Relaxed structures from a DFT study of these cases:
- bis(cyclopentadienyl)dihydridomolybdenum adsorbed on hydroxylated monoclinic ZrO2(-111), with 4.5 bridging OH per nm²
- the reaction O-H* + MoCp2H2 → O-MoH2(C5H5)* + CpH (MoCp2H2 = bis(cyclopentadienyl)dihydridomolybdenum) on hydroxylated monoclinic ZrO2(-111), with 4.5 bridging OH per nm²
- the reaction O-H* + MoCp2H2 → O-MoH(C5H5)2* + H2 (MoCp2H2 = bis(cyclopentadienyl)dihydridomolybdenum) on hydroxylated monoclinic ZrO2(-111), with 4.5 bridging OH per nm²
- the reaction MoCp2H2 → MoH(C5H5)2* + H* (MoCp2H2 = bis(cyclopentadienyl)dihydridomolybdenum) on hydroxylated monoclinic ZrO2(-111), with 4.5 bridging OH per nm²

They can include metastable forms and reference structures, such as a clean host or a free molecule. Learned potentials proposed many of the starting structures, and made any amorphous part.

A slab (H12O78Zr36), relaxed in r2SCAN+rVV10 with the first 45 atoms held:
126
Lattice="11.9703 0 0 -4.9808 11.1149 0 0 0 30" pbc="T T F"
H 0.136 2.003 6.001
H 6.455 5.707 6.001
H 0.808 9.414 6
H 7.439 2.71 6.131
H 1.79 6.416 6.131
H -3.862 10.115 6.135
O -0.314 2.757 6.399
O 6.005 6.461 6.4
O 0.357 10.167 6.4
O 7.946 3.331 6.665
O 2.297 7.037 6.664
O -3.355 10.739 6.665
O 10.665 0.424 7.316
O 5.014 4.129 7.315
O -0.636 7.834 7.316
O 4.15 0.677 7.63
O 8.146 0.699 7.563
Zr 9.684 2.355 7.648
O -1.501 4.382 7.631
O 2.496 4.404 7.561
Zr 4.033 6.059 7.648
O -3.154 8.109 7.562
O 4.819 8.087 7.63
Zr -1.617 9.764 7.648
Zr 3.741 2.632 8.046
Zr -1.91 6.337 8.046
Zr 4.411 10.042 8.046
Zr 6.226 0.108 8.101
Zr 0.575 3.813 8.1
Zr 6.894 7.518 8.101
O 1.75 2.014 8.175
O 8.07 5.719 8.178
O 2.42 9.424 8.178
Zr 0.501 0.4 8.405
Zr 6.821 4.106 8.405
Zr 1.17 7.811 8.405
O 5.89 2.14 8.743
O 0.24 5.845 8.743
O 6.559 9.55 8.743
O -0.659 2.231 9.026
O 5.661 5.936 9.027
O 0.01 9.641 9.027
O 8.57 3.07 9.241
O 2.919 6.775 9.241
O -2.731 10.48 9.24
O 3.806 3.021 9.991
O -1.845 6.75 9.969
O 4.465 10.432 9.996
O 6.687 0.195 10.333
O 1.032 3.896 10.306
O 7.352 7.612 10.304
O 0.248 0.326 10.546
O 6.558 4.01 10.541
O 0.914 7.733 10.545
Zr -0.094 5.737 10.832
Zr 6.227 9.452 10.844
Zr 5.559 2.027 10.861
O 4.246 0.467 11.009
O -1.412 4.158 10.976
O 4.917 7.882 10.993
Zr 6.041 6.038 11.122
Zr -0.29 2.344 11.165
Zr 0.404 9.744 11.214
Zr 8.622 3.544 11.254
Zr 2.963 7.294 11.271
Zr -2.675 10.98 11.261
O 9.742 1.721 11.438
O 4.109 5.447 11.447
O -1.546 9.14 11.462
Zr 8.41 0.136 11.623
Zr 2.782 3.876 11.57
Zr -2.884 7.576 11.561
O 1.779 1.901 11.892
O 8.094 5.576 11.854
O 2.462 9.295 11.917
O 7.297 1.986 12.135
O 1.661 5.69 12.063
O -3.992 9.425 12.103
O -1.209 6.498 12.394
O 4.54 2.91 12.468
O 5.221 10.293 12.461
O 6.153 6.595 13.139
O -0.215 2.884 13.192
O 0.485 10.353 13.211
O 2.692 0.003 13.395
O 8.979 3.662 13.389
O 3.39 7.372 13.396
O 8.103 0.033 13.749
O 2.483 3.839 13.693
O -3.189 7.481 13.676
O 0.841 7.629 13.757
Zr 1.527 1.826 14.025
Zr 7.898 5.484 13.996
O 6.554 3.95 14.245
Zr 2.184 9.14 14.151
O 0.288 0.221 14.271
Zr 7.737 2.091 14.336
Zr 2.049 5.87 14.255
Zr -1.055 7.009 14.304
Zr -3.485 9.535 14.314
Zr 4.568 3.37 14.404
Zr 5.283 10.696 14.393
Zr 5.106 7.296 14.659
O 9.843 1.548 14.797
O 5.802 1.576 14.845
Zr -1.362 3.56 14.776
O 0.18 5.278 14.831
O 6.579 8.93 14.844
O -1.443 8.951 14.794
Zr -0.651 11.034 14.767
O 4.075 5.408 15.032
O 3.314 1.852 15.117
O -2.316 5.478 15.093
O 4.089 9.131 15.121
O 6.767 6.296 15.727
O 0.392 2.635 15.76
O 2.119 7.392 15.817
O 1.01 10.016 15.771
O 8.613 3.17 16.013
O -2.609 10.598 16.024
H 7.296 6.931 16.221
H 0.903 3.268 16.275
H 1.914 0.23 16.426
H 8.152 3.916 16.413
H 0.857 9.307 16.406
H 2.749 7.393 16.543

A slab (H12O78Zr36), relaxed in r2SCAN+rVV10 with the first 45 atoms held:
126
Lattice="11.9703 0 0 -4.9808 11.1149 0 0 0 30" pbc="T T F"
H 0.136 2.003 6.001
H 6.455 5.707 6.001
H 0.808 9.414 6
H 7.439 2.71 6.131
H 1.79 6.416 6.131
H -3.862 10.115 6.135
O -0.314 2.757 6.399
O 6.005 6.461 6.4
O 0.357 10.167 6.4
O 7.946 3.331 6.665
O 2.297 7.037 6.664
O -3.355 10.739 6.665
O 10.665 0.424 7.316
O 5.014 4.129 7.315
O -0.636 7.834 7.316
O 4.15 0.677 7.63
O 8.146 0.699 7.563
Zr 9.684 2.355 7.648
O -1.501 4.382 7.631
O 2.496 4.404 7.561
Zr 4.033 6.059 7.648
O -3.154 8.109 7.562
O 4.819 8.087 7.63
Zr -1.617 9.764 7.648
Zr 3.741 2.632 8.046
Zr -1.91 6.337 8.046
Zr 4.411 10.042 8.046
Zr 6.226 0.108 8.101
Zr 0.575 3.813 8.1
Zr 6.894 7.518 8.101
O 1.75 2.014 8.175
O 8.07 5.719 8.178
O 2.42 9.424 8.178
Zr 0.501 0.4 8.405
Zr 6.821 4.106 8.405
Zr 1.17 7.811 8.405
O 5.89 2.14 8.743
O 0.24 5.845 8.743
O 6.559 9.55 8.743
O -0.659 2.231 9.026
O 5.661 5.936 9.027
O 0.01 9.641 9.027
O 8.57 3.07 9.241
O 2.919 6.775 9.241
O -2.731 10.48 9.24
O 3.806 3.017 9.988
O -1.864 6.717 9.98
O 4.458 10.403 10.002
O 6.691 0.184 10.335
O 1.026 3.884 10.301
O 7.346 7.611 10.309
O 0.241 0.313 10.546
O 6.565 4.013 10.542
O 0.917 7.735 10.54
Zr -0.093 5.734 10.84
Zr 5.561 2.03 10.859
Zr 6.223 9.439 10.85
O 4.251 0.474 11.027
O -1.401 4.17 11.05
Zr 6.052 6.031 11.126
O 4.913 7.87 11.05
Zr -0.278 2.33 11.169
Zr 0.39 9.746 11.176
Zr 8.624 3.54 11.26
Zr 2.958 7.244 11.285
Zr -2.683 10.98 11.26
O 9.729 1.71 11.4
O 4.109 5.435 11.438
O -1.569 9.161 11.398
Zr 8.424 0.141 11.616
Zr 2.773 3.871 11.569
Zr -2.873 7.587 11.577
O 1.787 1.888 11.887
O 8.112 5.573 11.868
O 2.447 9.253 11.933
O 7.303 1.983 12.131
O 1.641 5.69 12.056
O -4.001 9.414 12.117
O -1.083 6.697 12.402
O 4.56 2.918 12.453
O 5.22 10.293 12.473
O 6.138 6.552 13.144
O -0.255 2.721 13.187
O 0.439 10.205 13.205
O 8.98 3.651 13.399
O -2.319 11.087 13.399
O 3.254 7.302 13.489
O 8.08 0.013 13.73
O 2.489 3.776 13.666
O -3.207 7.45 13.677
Zr 1.496 1.795 14.045
Zr 7.883 5.465 14.017
Zr 2.17 9.164 14.081
Zr 7.743 2.073 14.343
O 6.567 3.911 14.275
Zr -3.501 9.512 14.329
O 0.273 0.176 14.358
Zr 4.577 3.321 14.397
O 0.014 5.122 14.448
Zr 2.015 5.695 14.416
Zr -1.083 6.95 14.36
Zr 5.261 10.651 14.419
O 0.949 7.546 14.587
Zr 5.088 7.251 14.659
O 5.797 1.523 14.789
O 9.823 1.488 14.801
Zr -1.358 3.531 14.779
O -1.474 8.936 14.78
O 6.537 8.89 14.843
Zr -0.681 10.999 14.783
O 4.159 5.369 15.008
O 3.32 1.814 15.112
O 4.001 9.073 15.137
O -2.357 5.49 15.161
O 0.43 2.716 15.734
O 6.748 6.285 15.735
O 1.02 10.043 15.777
O 8.635 3.135 16.02
O -2.58 10.581 16.04
H 0.95 3.456 16.128
H 7.274 6.917 16.236
H 0.772 9.301 16.34
H 1.962 0.221 16.45
H 8.191 3.885 16.432
O 1.819 5.088 16.362
H 2.642 5.034 16.855

A slab (C5H18MoO78Zr36), relaxed in r2SCAN+rVV10 with the first 45 atoms held:
138
Lattice="11.9703 0 0 -4.9808 11.1149 0 0 0 30" pbc="T T F"
H 0.136 2.003 6.001
H 6.455 5.707 6.001
H 0.808 9.414 6
H 7.439 2.71 6.131
H 1.79 6.416 6.131
H -3.862 10.115 6.135
O -0.314 2.757 6.399
O 6.005 6.461 6.4
O 0.357 10.167 6.4
O 7.946 3.331 6.665
O 2.297 7.037 6.664
O -3.355 10.739 6.665
O 10.665 0.424 7.316
O 5.014 4.129 7.315
O -0.636 7.834 7.316
O 4.15 0.677 7.63
O 8.146 0.699 7.563
Zr 9.684 2.355 7.648
O -1.501 4.382 7.631
O 2.496 4.404 7.561
Zr 4.033 6.059 7.648
O -3.154 8.109 7.562
O 4.819 8.087 7.63
Zr -1.617 9.764 7.648
Zr 3.741 2.632 8.046
Zr -1.91 6.337 8.046
Zr 4.411 10.042 8.046
Zr 6.226 0.108 8.101
Zr 0.575 3.813 8.1
Zr 6.894 7.518 8.101
O 1.75 2.014 8.175
O 8.07 5.719 8.178
O 2.42 9.424 8.178
Zr 0.501 0.4 8.405
Zr 6.821 4.106 8.405
Zr 1.17 7.811 8.405
O 5.89 2.14 8.743
O 0.24 5.845 8.743
O 6.559 9.55 8.743
O -0.659 2.231 9.026
O 5.661 5.936 9.027
O 0.01 9.641 9.027
O 8.57 3.07 9.241
O 2.919 6.775 9.241
O -2.731 10.48 9.24
O 3.805 3.008 9.991
O -1.861 6.716 9.979
O 4.455 10.401 9.997
O 6.689 0.182 10.333
O 1.029 3.886 10.306
O 7.343 7.611 10.311
O 0.241 0.313 10.544
O 6.562 4.014 10.544
O 0.92 7.732 10.541
Zr -0.093 5.734 10.838
Zr 6.224 9.441 10.847
Zr 5.565 2.028 10.856
O 4.253 0.469 11.036
O -1.401 4.171 11.049
O 4.915 7.871 11.065
Zr -0.28 2.331 11.166
Zr 6.05 6.035 11.153
Zr 0.39 9.741 11.178
Zr 8.619 3.547 11.259
Zr 2.965 7.244 11.285
Zr -2.682 10.973 11.259
O 9.727 1.716 11.396
O 4.099 5.431 11.433
O -1.568 9.156 11.396
Zr 8.421 0.149 11.607
Zr 2.778 3.864 11.57
Zr -2.877 7.584 11.572
O 1.788 1.88 11.887
O 8.112 5.578 11.862
O 2.45 9.248 11.937
O 7.3 1.987 12.128
O 1.641 5.692 12.069
O -4.002 9.413 12.113
O -1.082 6.69 12.4
O 4.573 2.911 12.458
O 5.218 10.316 12.45
O -0.25 2.726 13.183
O 6.105 6.491 13.176
O 0.436 10.189 13.208
O 8.958 3.647 13.4
O -2.325 11.069 13.402
O 3.274 7.301 13.514
O 8.071 0.026 13.713
O 2.508 3.767 13.663
O -3.207 7.45 13.668
Zr 1.496 1.786 14.037
Zr 7.861 5.471 14.025
Zr 2.172 9.164 14.083
Zr 7.748 2.071 14.346
O 6.569 3.881 14.349
Zr -3.506 9.502 14.336
O 0.278 0.179 14.369
Zr 4.586 3.262 14.408
Zr 1.997 5.705 14.37
Zr -1.1 6.945 14.355
Zr 5.254 10.674 14.391
O 0.023 5.124 14.464
O 0.933 7.55 14.582
Zr 5.093 7.329 14.738
O 5.792 1.487 14.786
O 9.821 1.502 14.783
Zr -1.364 3.535 14.77
O -1.478 8.924 14.793
O 6.506 8.905 14.766
Zr -0.688 10.974 14.786
O 3.312 1.784 15.115
O 4.156 5.317 15.083
O -2.343 5.466 15.142
O 3.99 9.152 15.134
O 0.424 2.7 15.737
O 6.843 6.338 15.686
O 0.997 10.007 15.799
O 8.67 3.119 16.04
O -2.593 10.562 16.048
H 0.973 3.411 16.128
H 0.683 9.209 16.241
O 2.033 4.989 16.291
H 1.946 0.21 16.44
H 8.243 3.879 16.449
H 6.481 5.769 16.38
H 4.77 6.914 16.713
Mo 3.574 5.728 17.098
H 5.073 4.929 17.317
H 2.504 8.368 17.965
C 2.9 7.456 18.384
H 1.133 6.095 18.57
H 5.062 7.962 18.662
C 2.177 6.28 18.762
C 4.259 7.256 18.792
C 3.096 5.343 19.301
C 4.379 5.966 19.329
H 2.872 4.346 19.647
H 5.292 5.51 19.677

A slab (C10H22MoO78Zr36), relaxed in r2SCAN+rVV10 with the first 45 atoms held:
147
Lattice="11.9703 0 0 -4.9808 11.1149 0 0 0 30" pbc="T T F"
H 0.136 2.003 6.001
H 6.455 5.707 6.001
H 0.808 9.414 6
H 7.439 2.711 6.131
H 1.79 6.416 6.131
H -3.862 10.115 6.135
O -0.314 2.757 6.399
O 6.005 6.461 6.4
O 0.357 10.167 6.4
O 7.946 3.331 6.665
O 2.297 7.037 6.664
O -3.355 10.739 6.665
O 10.665 0.424 7.316
O 5.014 4.129 7.315
O -0.636 7.834 7.316
O 4.149 0.677 7.63
O 8.146 0.699 7.563
Zr 9.684 2.355 7.648
O -1.501 4.382 7.631
O 2.496 4.404 7.561
Zr 4.033 6.059 7.648
O -3.155 8.109 7.562
O 4.819 8.087 7.63
Zr -1.617 9.764 7.648
Zr 3.741 2.632 8.046
Zr -1.91 6.337 8.046
Zr 4.411 10.042 8.046
Zr 6.226 0.108 8.101
Zr 0.575 3.813 8.1
Zr 6.894 7.518 8.101
O 1.751 2.014 8.175
O 8.07 5.719 8.178
O 2.42 9.424 8.178
Zr 0.501 0.4 8.405
Zr 6.821 4.106 8.405
Zr 1.17 7.811 8.405
O 5.89 2.14 8.743
O 0.24 5.845 8.743
O 6.559 9.55 8.743
O -0.659 2.231 9.026
O 5.661 5.936 9.027
O 0.01 9.641 9.027
O 8.57 3.07 9.241
O 2.919 6.775 9.241
O -2.731 10.48 9.241
O 3.794 3.029 9.979
O -1.854 6.714 9.994
O 4.478 10.432 9.989
O 6.679 0.188 10.308
O 1.033 3.904 10.313
O 7.36 7.604 10.325
O 0.241 0.311 10.542
O 6.563 4.028 10.545
O 0.916 7.729 10.547
Zr 5.547 2.035 10.846
Zr -0.089 5.739 10.846
Zr 6.232 9.439 10.858
O 4.241 0.459 11.01
O -1.404 4.171 11.019
O 4.914 7.882 10.998
Zr -0.275 2.335 11.139
Zr 6.045 6.044 11.181
Zr 0.389 9.75 11.165
Zr 8.616 3.562 11.272
Zr 2.974 7.272 11.259
Zr -2.68 10.955 11.257
O 9.755 1.733 11.438
O 4.097 5.442 11.433
O -1.562 9.129 11.414
Zr 8.432 0.164 11.568
Zr 2.78 3.869 11.585
Zr -2.878 7.56 11.602
O 1.776 1.872 11.871
O 8.107 5.574 11.905
O 2.456 9.303 11.886
O 7.301 1.987 12.06
O 1.656 5.707 12.113
O -4.001 9.4 12.126
O 4.49 2.868 12.427
O -1.099 6.588 12.455
O 5.225 10.312 12.464
O -0.203 2.852 13.168
O 6.122 6.62 13.181
O 0.444 10.221 13.187
O 8.992 3.625 13.436
O 3.345 7.397 13.391
O -2.324 11.057 13.393
O 8.154 0.103 13.682
O 2.442 3.758 13.7
O -3.201 7.448 13.71
Zr 1.557 1.767 14.009
O 6.523 3.899 14.031
Zr 2.185 9.209 14.026
Zr 7.838 5.474 14.063
O 0.248 0.213 14.291
Zr 7.661 2.09 14.282
Zr 2.148 5.818 14.315
O 0.947 7.605 14.287
Zr -3.551 9.49 14.341
Zr 4.573 3.279 14.388
Zr -1.051 6.97 14.395
Zr 5.248 10.72 14.411
O 5.764 1.47 14.668
Zr -1.247 3.58 14.709
O 4.187 5.259 14.751
Zr 4.992 7.283 14.764
O -1.466 8.923 14.793
O 6.478 8.954 14.841
Zr -0.689 10.952 14.777
O 0.227 5.208 14.862
O 9.838 1.645 15.053
O 3.303 1.748 15.119
O -2.292 5.417 15.106
O 3.987 9.209 15.111
O 0.469 2.605 15.745
O 6.703 6.277 15.714
O 1.064 10.027 15.754
O 3.033 6.863 16.037
O -2.654 10.548 16.031
O 8.043 3.121 16.087
H 1.004 3.284 16.171
H 1.609 10.673 16.234
H 1.908 0.204 16.43
H 7.929 0.622 16.428
H 6.588 5.618 16.422
H 2.568 7.607 16.435
H 11.358 0.141 16.775
H 4.008 3.405 17.066
Mo 8.781 1.879 17.19
C 5.005 3.359 17.494
C 10.665 0.439 17.552
H 5.366 1.201 17.632
H 4.246 9.873 17.665
C 5.69 2.217 17.818
C 5.736 4.49 18.025
H 5.384 5.515 18.002
C 4.589 10.823 18.049
H -0.435 2.405 18.133
C 10.751 1.677 18.252
C 6.927 2.575 18.501
C 6.866 4.028 18.64
C 8.955 0.464 19.066
C 9.686 1.69 19.216
H 7.6 4.631 19.158
H 7.154 2.015 19.401
H 8.092 0.156 19.63
H 9.509 2.453 19.958

A slab (C10H24MoO78Zr36), relaxed in r2SCAN+rVV10 with the first 45 atoms held:
149
Lattice="11.9703 0 0 -4.9808 11.1149 0 0 0 30" pbc="T T F"
H 0.136 2.003 6.001
H 6.455 5.707 6.001
H 0.808 9.414 6
H 7.439 2.71 6.131
H 1.79 6.416 6.131
H -3.862 10.115 6.135
O -0.314 2.757 6.399
O 6.005 6.461 6.4
O 0.357 10.167 6.4
O 7.946 3.331 6.665
O 2.297 7.037 6.664
O -3.355 10.739 6.665
O 10.665 0.424 7.316
O 5.014 4.129 7.315
O -0.636 7.834 7.316
O 4.15 0.677 7.63
O 8.146 0.699 7.563
Zr 9.684 2.355 7.648
O -1.501 4.382 7.631
O 2.496 4.404 7.561
Zr 4.033 6.059 7.648
O -3.154 8.109 7.562
O 4.819 8.087 7.63
Zr -1.617 9.764 7.648
Zr 3.741 2.632 8.046
Zr -1.91 6.337 8.046
Zr 4.411 10.042 8.046
Zr 6.226 0.108 8.101
Zr 0.575 3.813 8.1
Zr 6.894 7.518 8.101
O 1.75 2.014 8.175
O 8.07 5.719 8.178
O 2.42 9.424 8.178
Zr 0.501 0.4 8.405
Zr 6.821 4.106 8.405
Zr 1.17 7.811 8.405
O 5.89 2.14 8.743
O 0.24 5.845 8.743
O 6.559 9.55 8.743
O -0.659 2.231 9.026
O 5.661 5.936 9.027
O 0.01 9.641 9.027
O 8.57 3.07 9.241
O 2.919 6.775 9.241
O -2.731 10.48 9.24
O 3.789 3.026 9.984
O -1.852 6.709 9.996
O 4.477 10.439 9.986
O 6.676 0.189 10.309
O 1.041 3.904 10.322
O 7.361 7.605 10.32
O 0.242 0.31 10.541
O 6.565 4.027 10.545
O 0.914 7.723 10.548
Zr -0.083 5.731 10.847
Zr 5.537 2.047 10.869
Zr 6.233 9.438 10.854
O 4.239 0.455 11.017
O -1.402 4.169 11.026
O 4.911 7.888 10.991
Zr -0.266 2.335 11.132
Zr 6.041 6.044 11.168
Zr 0.389 9.752 11.159
Zr 8.616 3.551 11.27
Zr 2.972 7.271 11.252
Zr -2.68 10.952 11.259
O 9.761 1.731 11.439
O 4.093 5.452 11.421
O -1.565 9.125 11.413
Zr 8.422 0.167 11.564
Zr 2.809 3.857 11.618
Zr -2.877 7.561 11.598
O 1.78 1.861 11.881
O 8.111 5.57 11.891
O 2.45 9.307 11.872
O 7.311 1.983 12.067
O 1.658 5.707 12.133
O -4.003 9.397 12.127
O 4.509 2.879 12.443
O -1.093 6.588 12.46
O 5.214 10.308 12.456
O -0.191 2.858 13.159
O 6.131 6.626 13.156
O 0.44 10.2 13.185
O 8.977 3.637 13.449
O 3.308 7.432 13.387
O -2.319 11.048 13.404
O 8.116 0.077 13.688
O 2.416 3.741 13.733
O -3.2 7.443 13.714
Zr 1.566 1.762 14.019
Zr 7.812 5.475 14.026
Zr 2.183 9.213 14.013
O 6.559 3.873 14.067
O 0.246 0.203 14.287
Zr 7.691 2.071 14.312
Zr 2.135 5.818 14.309
Zr -1.071 6.946 14.402
O 0.939 7.598 14.382
Zr -3.546 9.483 14.353
Zr 5.253 10.725 14.387
Zr 4.574 3.294 14.5
O 4.167 5.298 14.615
O 5.773 1.412 14.662
Zr -1.248 3.55 14.678
Zr 4.98 7.302 14.745
O -1.468 8.896 14.843
O 6.49 8.925 14.841
Zr -0.681 10.976 14.768
O 9.769 1.635 14.939
O 0.199 5.189 14.877
O 3.293 1.745 15.145
O -2.335 5.395 15.123
O 3.987 9.223 15.111
O 6.568 6.152 15.736
O 0.409 2.554 15.764
O 1.01 9.995 15.789
O 3.103 6.843 16.037
O -2.669 10.541 16.043
H 6.139 5.341 16.087
H 0.946 3.208 16.226
H 0.66 9.191 16.192
O 7.691 2.813 16.345
H 1.867 0.194 16.419
H 6.738 3.132 16.445
H 5.351 3.628 16.381
H 8.075 0.108 16.514
H 2.707 7.607 16.468
H 8.252 5.407 17.092
H 10.632 0.814 17.158
C 8.461 0.351 17.49
H -1.222 4.578 17.591
C 9.784 0.729 17.82
C 8.588 4.938 18.001
C 9.886 4.423 18.222
Mo 8.475 2.571 18.313
C 7.646 0.409 18.637
H 6.833 2.59 18.605
H 6.594 0.183 18.662
C 7.771 4.656 19.112
C 9.785 1.001 19.228
H 6.729 4.917 19.205
C 9.873 3.822 19.527
C 8.458 0.826 19.735
H 10.657 1.239 19.812
H -1.238 3.422 20.037
C 8.557 3.956 20.078
H 8.141 0.911 20.761
H 8.233 3.656 21.061

A slab (C10H22MoO78Zr36), relaxed in r2SCAN+rVV10 with the first 45 atoms held:
147
Lattice="11.9703 0 0 -4.9808 11.1149 0 0 0 30" pbc="T T F"
H 0.136 2.003 6.001
H 6.455 5.707 6.001
H 0.808 9.414 6
H 7.439 2.71 6.131
H 1.79 6.416 6.131
H -3.862 10.115 6.135
O -0.314 2.757 6.399
O 6.005 6.461 6.4
O 0.357 10.167 6.4
O 7.946 3.331 6.665
O 2.297 7.037 6.664
O -3.355 10.739 6.665
O 10.665 0.424 7.316
O 5.014 4.129 7.315
O -0.636 7.834 7.316
O 4.15 0.677 7.63
O 8.146 0.699 7.563
Zr 9.684 2.355 7.648
O -1.501 4.382 7.631
O 2.496 4.404 7.561
Zr 4.033 6.059 7.648
O -3.154 8.109 7.562
O 4.819 8.087 7.63
Zr -1.617 9.764 7.648
Zr 3.741 2.632 8.046
Zr -1.91 6.337 8.046
Zr 4.411 10.042 8.046
Zr 6.226 0.108 8.101
Zr 0.575 3.813 8.1
Zr 6.894 7.518 8.101
O 1.75 2.014 8.175
O 8.07 5.719 8.178
O 2.42 9.424 8.178
Zr 0.501 0.4 8.405
Zr 6.821 4.106 8.405
Zr 1.17 7.811 8.405
O 5.89 2.14 8.743
O 0.24 5.845 8.743
O 6.559 9.55 8.743
O -0.659 2.231 9.026
O 5.661 5.936 9.027
O 0.01 9.641 9.027
O 8.57 3.07 9.241
O 2.919 6.775 9.241
O -2.731 10.48 9.24
O 3.789 2.998 9.996
O -1.846 6.727 9.985
O 4.462 10.428 9.977
O 6.676 0.201 10.309
O 1.041 3.889 10.331
O 7.348 7.593 10.302
O 0.249 0.324 10.543
O 6.559 4.019 10.543
O 0.91 7.719 10.545
Zr 5.554 2.03 10.845
Zr -0.086 5.735 10.85
Zr 6.234 9.439 10.834
O 4.245 0.459 11.046
O -1.397 4.172 11.012
O 4.918 7.875 11.03
Zr -0.28 2.333 11.182
Zr 8.624 3.567 11.25
Zr 6.033 6.037 11.166
Zr 0.401 9.743 11.156
Zr 2.968 7.266 11.265
Zr -2.683 10.953 11.293
O 9.737 1.741 11.412
O 4.077 5.425 11.412
O -1.541 9.136 11.457
Zr 8.42 0.162 11.569
Zr 2.773 3.852 11.602
Zr -2.882 7.574 11.567
O 1.782 1.845 11.932
O 8.102 5.59 11.876
O 2.455 9.288 11.867
O 7.302 2.006 12.104
O 1.652 5.692 12.126
O -4.004 9.401 12.063
O -1.116 6.588 12.438
O 5.22 10.352 12.396
O 4.545 2.894 12.451
O -0.229 2.814 13.21
O 6.074 6.455 13.188
O 0.498 10.276 13.181
O 8.988 3.681 13.385
O 3.346 7.377 13.403
O -2.346 11.031 13.517
O 8.108 0.054 13.671
O 2.439 3.735 13.715
O -3.191 7.47 13.673
Zr 7.832 5.491 14.02
Zr 1.525 1.749 14.082
Zr 2.2 9.205 14.073
O 0.919 7.585 14.202
Zr 7.797 2.112 14.286
O 6.587 3.896 14.323
Zr 2.106 5.79 14.318
Zr 5.25 10.665 14.337
O 0.267 0.158 14.424
Zr 4.583 3.253 14.393
Zr -1.073 7.012 14.369
Zr -3.577 9.438 14.382
O 6.369 8.84 14.565
O 5.864 1.507 14.796
O 9.828 1.534 14.781
Zr -1.344 3.564 14.791
O 4.166 5.206 14.831
Zr 4.965 7.259 14.762
Zr -0.508 10.949 14.783
O 0.187 5.236 14.886
O -1.491 9.004 14.914
O -2.319 5.496 15.098
O 3.334 1.716 15.173
O 3.981 9.214 15.176
O 1.111 9.92 15.717
O 0.376 2.615 15.785
O 6.751 6.369 15.759
O 8.69 3.179 16.024
O 2.984 6.889 16.031
H 7.292 7.057 16.174
H 0.892 3.247 16.296
H 8.069 0.481 16.361
H 8.251 3.949 16.404
H 2.603 7.706 16.377
O -3.64 9.358 16.425
H 0.268 7.389 16.512
H 7.497 9.608 16.831
H -0.487 10.991 17.149
H 5.96 1.922 17.172
H -1.89 8.903 17.248
C 7.621 0.468 17.339
C 0.083 7.859 17.466
C 6.489 1.196 17.763
C -1.002 8.691 17.83
Mo 0.843 10.091 17.779
H 3.863 10.005 18.299
C 3.031 10.689 18.346
H 1.968 7.296 18.488
C 1.045 7.855 18.489
C 6.16 0.779 19.09
C -0.731 9.211 19.135
C 0.528 8.68 19.542
C 2.138 10.9 19.451
H 5.397 1.207 19.719
H -1.405 9.812 19.724
H 2.235 10.445 20.42
H 0.981 8.805 20.509
